Relaxed crystal structures

TlAsO3 (R-3), relaxed in r2SCAN:
{"group": "R-3", "cell": {"a": 4.885, "c": 24.438}, "sites": [["Tl", "6c", 0, 0, 0.11], ["As", "6c", 0, 0, 0.3333], ["O", "18f", 0.3824, 0, 0.0423]]}

TlSiBO4 (R-3), relaxed in PBE:
{"group": "R-3", "cell": {"a": 4.924, "c": 32.078}, "sites": [["Tl", "6c", 0, 0, 0.1131], ["Si", "6c", 0, 0, 0.3787], ["B", "6c", 0, 0, 0.2849], ["O", "6c", 0, 0, 0.3293], ["O", "18f", 0.4415, 0.4261, 0.0656]]}

Tl2SnTeO6 (P-31c), relaxed in r2SCAN:
{"group": "P-31c", "cell": {"a": 5.363, "c": 14.733}, "sites": [["Tl", "4f", "2/3", "1/3", 0.0722], ["Sn", "2a", 0, 0, 0.25], ["Te", "2c", "1/3", "2/3", 0.25], ["O", "12i", 0.296, 0.3516, 0.1751]]}

TlSbO3 (Fd-3m), relaxed in r2SCAN:
{"group": "Fd-3m", "origin": 2, "cell": {"a": 10.61}, "sites": [["Tl", "16d", 0.5, 0.5, 0.5], ["Sb", "16c", 0, 0, 0], ["O", "48f", 0.3154, 0.125, 0.125]]}

Tl2SbAsO6 (P-31c), relaxed in r2SCAN:
{"group": "P-31c", "cell": {"a": 5.117, "c": 15.471}, "sites": [["Tl", "4f", "2/3", "1/3", 0.0784], ["Sb", "2a", 0, 0, 0.25], ["As", "2c", "1/3", "2/3", 0.25], ["O", "12i", 0.2959, 0.3537, 0.1811]]}
